Relaxed structures: C2/m NbAs2(001) on P-4m2 Ga2AsP(100) [zincblende (110)]

4 cells of NbAs2(001) on 3 of Ga2AsP(100), with [010] along [011]; the film is strained by +2.6% and −0.2% in the plane and −0.7% along its normal. The learned potential PET-MAD placed the film on the substrate, for up to three pairs of terminations. DFT then relaxed up to 6 Å on each side of the interface, with the rest of the substrate held and the rest of the film rigid, and the same atoms of each slab alone.

The interface (50 As, 36 Ga, 16 Nb and 18 P atoms), relaxed in r2SCAN+rVV10:
120
Lattice="3.9122 5.5611 0 -7.8245 5.5611 0 0 0 50.4" pbc="T T F"
As 0 0.17 7.419
As -3.912 5.731 7.419
As 0 5.731 7.419
Ga -5.869 4.547 8.154
Ga -1.956 4.547 8.154
Ga 1.956 4.547 8.154
Ga 0.007 1.435 9.541
Ga -3.906 6.996 9.541
Ga 0.007 6.996 9.541
P -1.951 2.784 9.688
P -5.863 8.345 9.688
P -1.951 8.345 9.688
As 0.004 0.038 11.58
Ga -1.952 4.15 11.638
Ga 1.96 4.15 11.638
As -3.908 5.599 11.58
As 0.004 5.599 11.58
Ga -1.952 9.711 11.638
Ga 0 1.439 13.565
P -1.956 2.781 13.565
P 1.956 2.781 13.565
Ga -3.912 7 13.565
Ga 0 7 13.565
P -1.956 8.342 13.565
As 0 0 15.522
Ga -1.956 4.122 15.522
Ga 1.956 4.122 15.522
As -3.912 5.561 15.522
As 0 5.561 15.522
Ga -1.956 9.683 15.522
Ga 0 1.439 17.478
P -1.956 2.781 17.478
P 1.956 2.781 17.478
Ga -3.912 7 17.478
Ga 0 7 17.478
P -1.956 8.342 17.478
As 0 0 19.434
Ga -1.956 4.122 19.434
Ga 1.956 4.122 19.434
As -3.912 5.561 19.434
As 0 5.561 19.434
Ga -1.956 9.683 19.434
Ga 0 1.439 21.39
P -1.956 2.781 21.39
P 1.956 2.781 21.39
Ga -3.912 7 21.39
Ga 0 7 21.39
P -1.956 8.342 21.39
As 0 0 23.346
Ga -1.956 4.122 23.346
Ga 1.956 4.122 23.346
As -3.912 5.561 23.346
As 0 5.561 23.346
Ga -1.956 9.683 23.346
Ga -0.011 1.452 25.298
P -1.941 2.787 25.275
Ga -3.936 6.986 25.308
Ga 0.02 7.012 25.304
P -1.982 8.31 25.258
P 1.945 2.793 25.355
Ga -1.852 4.134 27.201
As -3.933 5.379 27.152
Ga -2.096 9.687 27.155
As -0.061 0.094 27.308
As 0.029 5.674 27.316
Ga 1.951 4.125 27.359
Ga -3.905 6.816 29.04
P -2.235 8.423 29.091
P -1.481 3.305 29.371
Ga -0.417 6.957 29.412
Ga 0.038 1.061 29.604
P -5.605 8.509 29.552
Nb -5.575 6.605 31.229
Nb -3.56 9.286 31.17
Nb -2.503 2.253 31.308
Nb -0.541 4.955 31.259
As -4.807 3.969 31.708
As -2.865 6.643 31.726
As 2.049 5.294 31.783
As 0.109 2.492 32.009
As -2.083 4.022 33.292
As -6.953 5.421 33.25
As -0.141 6.807 33.258
As -4.993 8.227 33.25
Nb -4.311 5.642 33.832
Nb -2.352 8.43 33.795
Nb -1.385 1.442 33.92
Nb 0.565 4.271 33.901
As -4.596 3.762 35.722
As -2.633 6.551 35.716
As 0.308 2.366 35.765
As 2.266 5.125 35.765
As -2.583 2.311 36.118
As -0.626 5.091 36.118
As -5.517 6.482 36.118
As -3.561 9.262 36.118
Nb -0.889 3.213 37.981
Nb -5.779 4.603 37.981
Nb 1.067 5.993 37.981
Nb -3.823 7.383 37.981
As -0.174 0.624 38.525
As 1.782 3.404 38.525
As -3.108 4.795 38.525
As -1.152 7.575 38.525
As -2.242 2.086 40.103
As -0.286 4.867 40.103
As -5.176 6.257 40.103
As -3.22 9.037 40.103
Nb 0.42 2.288 40.584
Nb -4.47 3.679 40.584
Nb 2.376 5.069 40.584
Nb -2.514 6.459 40.584
As 0.083 0.442 42.629
As 2.039 3.223 42.629
As -2.851 4.613 42.629
As -0.895 7.394 42.629
As -0.333 2.815 43.048
As -5.223 4.206 43.048
As 1.624 5.596 43.048
As -3.267 6.986 43.048

The strained slab of C2/m NbAs2(001) alone (32 As and 16 Nb atoms), relaxed in r2SCAN+rVV10:
48
Lattice="3.9122 5.5611 0 -7.8245 5.5611 0 0 0 25.6" pbc="T T F"
As -0.675 3.063 7.029
As -5.565 4.453 7.029
As 1.281 5.844 7.029
As -3.609 7.234 7.029
Nb -3.447 2.94 7.383
Nb -1.491 5.721 7.383
Nb -6.381 7.111 7.383
Nb -4.425 9.892 7.383
As -2.141 4.1 9.209
As -7.031 5.49 9.209
As -0.185 6.88 9.209
As -5.075 8.271 9.209
Nb -1.372 1.474 9.33
Nb 0.584 4.255 9.33
Nb -4.307 5.645 9.33
Nb -2.351 8.426 9.33
As 0.237 2.419 11.263
As -4.653 3.809 11.263
As 2.193 5.2 11.263
As -2.697 6.59 11.263
As -2.613 2.345 11.66
As -0.657 5.125 11.66
As -5.547 6.515 11.66
As -3.591 9.296 11.66
Nb -0.92 3.246 13.523
Nb -5.81 4.636 13.523
Nb 1.036 6.027 13.523
Nb -3.854 7.417 13.523
As -0.204 0.657 14.067
As 1.752 3.438 14.067
As -3.139 4.828 14.067
As -1.183 7.609 14.067
As -2.272 2.12 15.645
As -0.316 4.9 15.645
As -5.207 6.29 15.645
As -3.251 9.071 15.645
Nb 0.389 2.322 16.126
Nb -4.501 3.712 16.126
Nb 2.346 5.103 16.126
Nb -2.545 6.493 16.126
As 0.052 0.476 18.172
As 2.008 3.256 18.172
As -2.882 4.647 18.172
As -0.926 7.427 18.172
As -0.363 2.849 18.59
As -5.254 4.239 18.59
As 1.593 5.629 18.59
As -3.297 7.02 18.59

The interface (50 As, 36 Ga, 16 Nb and 18 P atoms), relaxed in r2SCAN+rVV10:
120
Lattice="3.9122 5.5611 0 -7.8245 5.5611 0 0 0 50.4" pbc="T T F"
P -1.956 2.947 7.421
P 1.956 2.947 7.421
P -1.956 8.508 7.421
Ga -0.001 1.808 7.962
Ga -3.914 7.369 7.962
Ga -0.001 7.369 7.962
Ga -1.951 4.116 9.489
Ga 1.961 4.116 9.489
As -3.907 5.553 9.533
As 0.005 5.552 9.533
Ga -1.951 9.678 9.489
As -3.907 11.114 9.533
Ga 0.002 1.443 11.503
P -1.955 2.796 11.49
P 1.958 2.796 11.49
Ga -3.91 7.005 11.503
Ga 0.002 7.005 11.503
P -1.955 8.357 11.49
As 0 0 13.45
Ga -1.956 4.122 13.45
Ga 1.956 4.122 13.45
As -3.912 5.561 13.45
As 0 5.561 13.45
Ga -1.956 9.683 13.45
Ga 0 1.439 15.407
P -1.956 2.781 15.407
P 1.956 2.781 15.407
Ga -3.912 7 15.407
Ga 0 7 15.407
P -1.956 8.342 15.407
As 0 0 17.363
Ga -1.956 4.122 17.363
Ga 1.956 4.122 17.363
As -3.912 5.561 17.363
As 0 5.561 17.363
Ga -1.956 9.683 17.363
Ga 0 1.439 19.319
P -1.956 2.781 19.319
P 1.956 2.781 19.319
Ga -3.912 7 19.319
Ga 0 7 19.319
P -1.956 8.342 19.319
As 0 0 21.275
Ga -1.956 4.122 21.275
Ga 1.956 4.122 21.275
As -3.912 5.561 21.275
As 0 5.561 21.275
Ga -1.956 9.683 21.275
Ga 0 1.439 23.231
P -1.956 2.781 23.231
P 1.956 2.781 23.231
Ga -3.912 7 23.231
Ga 0 7 23.231
P -1.956 8.342 23.231
Ga 1.902 4.122 25.148
As -3.928 11.033 25.099
Ga -1.932 4.152 25.197
As -3.887 5.583 25.209
Ga -1.912 9.689 25.176
As -0.002 5.617 25.28
Ga -0.093 1.32 27.014
P 1.866 2.658 26.974
Ga -3.87 7.129 27.089
P -1.951 2.791 27.156
P -1.912 8.467 27.18
Ga 0.002 7.012 27.342
Ga 1.751 3.833 28.973
As 3.587 5.514 29
As -3.688 6.213 29.316
Ga -2.215 9.684 29.263
Ga -1.316 3.037 29.415
As 0.067 6.096 29.749
Nb 2.425 6.447 31.239
Nb -2.336 7.666 31.232
Nb 0.433 3.78 31.272
Nb -4.385 5.006 31.309
As -6.635 6.686 31.773
As 0.247 8.038 31.847
As -4.694 9.399 31.788
As -1.772 5.182 31.934
As -0.942 2.583 33.291
As 1.012 5.389 33.314
As -3.899 6.762 33.282
As -1.965 9.504 33.275
Nb 1.703 2.808 33.878
Nb 3.65 5.577 33.86
Nb -1.246 6.971 33.898
Nb -3.206 4.179 33.953
As -1.509 5.079 35.786
As -6.403 6.472 35.756
As 0.445 7.848 35.792
As -4.444 9.258 35.759
As 0.493 3.639 36.15
As -4.397 5.03 36.15
As 2.449 6.42 36.15
As -2.441 7.81 36.15
Nb 0.231 1.761 38.012
Nb 2.187 4.541 38.012
Nb -2.703 5.931 38.012
Nb -0.747 8.712 38.012
As -1.988 3.343 38.556
As -0.032 6.123 38.556
As -4.922 7.513 38.556
As -2.966 10.294 38.556
As 0.834 3.414 40.134
As -4.056 4.805 40.134
As 2.79 6.195 40.134
As -2.1 7.585 40.134
Nb -1.394 5.007 40.615
Nb -6.285 6.398 40.615
Nb 0.562 7.788 40.615
Nb -4.328 9.178 40.615
As -1.732 3.161 42.661
As 0.224 5.942 42.661
As -4.666 7.332 42.661
As -2.71 10.113 42.661
As 0.787 1.363 43.08
As 2.743 4.144 43.08
As -2.147 5.534 43.08
As -0.191 8.315 43.08

The interface (50 As, 36 Ga, 16 Nb and 18 P atoms), relaxed in r2SCAN+rVV10:
120
Lattice="3.9122 5.5611 0 -7.8245 5.5611 0 0 0 50.4" pbc="T T F"
As 0 0.17 7.118
As -3.912 5.731 7.118
As 0 5.731 7.118
Ga -5.869 4.547 7.853
Ga -1.956 4.547 7.853
Ga 1.956 4.547 7.853
Ga 0.007 1.435 9.24
Ga -3.906 6.996 9.24
Ga 0.007 6.996 9.24
P -1.951 2.784 9.387
P -5.863 8.345 9.387
P -1.951 8.345 9.387
As 0.004 0.038 11.279
Ga -1.952 4.15 11.337
Ga 1.96 4.15 11.337
As -3.908 5.599 11.279
As 0.004 5.599 11.279
Ga -1.952 9.711 11.337
Ga 0 1.439 13.265
P -1.956 2.781 13.265
P 1.956 2.781 13.265
Ga -3.912 7 13.265
Ga 0 7 13.265
P -1.956 8.342 13.265
As 0 0 15.221
Ga -1.956 4.122 15.221
Ga 1.956 4.122 15.221
As -3.912 5.561 15.221
As 0 5.561 15.221
Ga -1.956 9.683 15.221
Ga 0 1.439 17.177
P -1.956 2.781 17.177
P 1.956 2.781 17.177
Ga -3.912 7 17.177
Ga 0 7 17.177
P -1.956 8.342 17.177
As 0 0 19.133
Ga -1.956 4.122 19.133
Ga 1.956 4.122 19.133
As -3.912 5.561 19.133
As 0 5.561 19.133
Ga -1.956 9.683 19.133
Ga 0 1.439 21.089
P -1.956 2.781 21.089
P 1.956 2.781 21.089
Ga -3.912 7 21.089
Ga 0 7 21.089
P -1.956 8.342 21.089
As 0 0 23.045
Ga -1.956 4.122 23.045
Ga 1.956 4.122 23.045
As -3.912 5.561 23.045
As 0 5.561 23.045
Ga -1.956 9.683 23.045
Ga 0.007 1.433 25.028
P -1.957 2.794 25.04
Ga -3.915 6.992 24.985
Ga 0 7.019 24.991
P -5.856 8.338 24.982
P -1.967 8.332 24.975
Ga 1.964 4.186 26.869
As -0.031 5.525 26.906
As -3.963 5.576 26.939
Ga -1.927 9.641 26.937
As -7.779 5.566 27.019
Ga -2.022 4.088 27.067
Ga -0.033 1.644 28.828
P -1.83 8.087 28.754
P 1.904 3.016 28.898
Ga 0.284 6.838 28.911
Ga -3.985 7.045 28.887
P -1.97 2.922 29.135
As 0.961 4.581 30.491
As -2.528 9.108 30.648
As -3.628 5.748 30.849
As -0.012 1.056 31.21
Nb -0.461 3.432 32.432
Nb -5.468 5.028 32.478
Nb 1.586 6.22 32.459
Nb -3.434 7.704 32.537
As -3.085 3.233 33.001
As -1.157 6.091 33.036
As -6.071 7.534 33.182
As -4.149 10.237 33.221
As -0.962 1.773 34.541
As 0.975 4.556 34.501
As -1.927 8.738 34.533
As -3.909 5.93 34.555
Nb -1.662 4.35 35.104
Nb 0.297 7.122 35.127
Nb -6.54 5.747 35.175
Nb -4.592 8.512 35.223
As -3.354 3.445 37.022
As -1.398 6.226 37.022
As -6.288 7.616 37.022
As -4.332 10.397 37.022
As -0.423 3.493 37.393
As -5.314 4.883 37.393
As 1.533 6.274 37.393
As -3.358 7.664 37.393
Nb -2.119 2.598 39.246
Nb -0.162 5.379 39.246
Nb -5.053 6.769 39.246
Nb -3.097 9.55 39.246
As 0.104 1.013 39.817
As 2.06 3.794 39.817
As -2.83 5.184 39.817
As -0.874 7.964 39.817
As -0.756 3.717 41.398
As -5.647 5.108 41.398
As 1.2 6.498 41.398
As -3.691 7.888 41.398
Nb 1.463 2.129 41.898
Nb -3.427 3.519 41.898
Nb 3.419 4.909 41.898
Nb -1.471 6.3 41.898
As -0.718 1.571 43.307
As 1.238 4.352 43.307
As -3.652 5.742 43.307
As -1.696 8.522 43.307

The strained slab of C2/m NbAs2(001) alone (32 As and 16 Nb atoms), relaxed in r2SCAN+rVV10:
48
Lattice="3.9122 5.5611 0 -7.8245 5.5611 0 0 0 25.6" pbc="T T F"
As -0.785 1.611 6.528
As -3.667 5.846 6.533
As -0.316 5.399 6.691
As -3.16 9.68 6.689
Nb -0.495 3.392 8.239
Nb -5.251 4.971 8.241
Nb 1.486 6.402 8.216
Nb -3.502 7.652 8.222
As -3.142 3.333 8.863
As -1.317 6.191 8.899
As -6.085 7.494 8.869
As -4.242 10.373 8.894
As 0.95 4.583 10.276
As -1.972 8.768 10.277
As -1.022 1.794 10.379
As -3.926 6.007 10.38
Nb -1.699 4.375 10.882
Nb -6.578 5.782 10.881
Nb 0.271 7.161 10.895
Nb -4.623 8.547 10.895
As -3.392 3.488 12.763
As -1.436 6.269 12.763
As -6.326 7.659 12.763
As -4.37 10.44 12.763
As -0.462 3.536 13.134
As -5.352 4.926 13.134
As 1.494 6.317 13.134
As -3.396 7.707 13.134
Nb -2.157 2.642 14.988
Nb -0.201 5.422 14.988
Nb -5.091 6.812 14.988
Nb -3.135 9.593 14.988
As 0.065 1.056 15.559
As 2.021 3.837 15.559
As -2.869 5.227 15.559
As -0.913 8.008 15.559
As -0.795 3.76 17.139
As -5.685 5.151 17.139
As 1.161 6.541 17.139
As -3.729 7.931 17.139
Nb 1.425 2.172 17.64
Nb -3.466 3.562 17.64
Nb 3.381 4.952 17.64
Nb -1.51 6.343 17.64
As -0.756 1.614 19.048
As 1.2 4.395 19.048
As -3.69 5.785 19.048
As -1.734 8.565 19.048
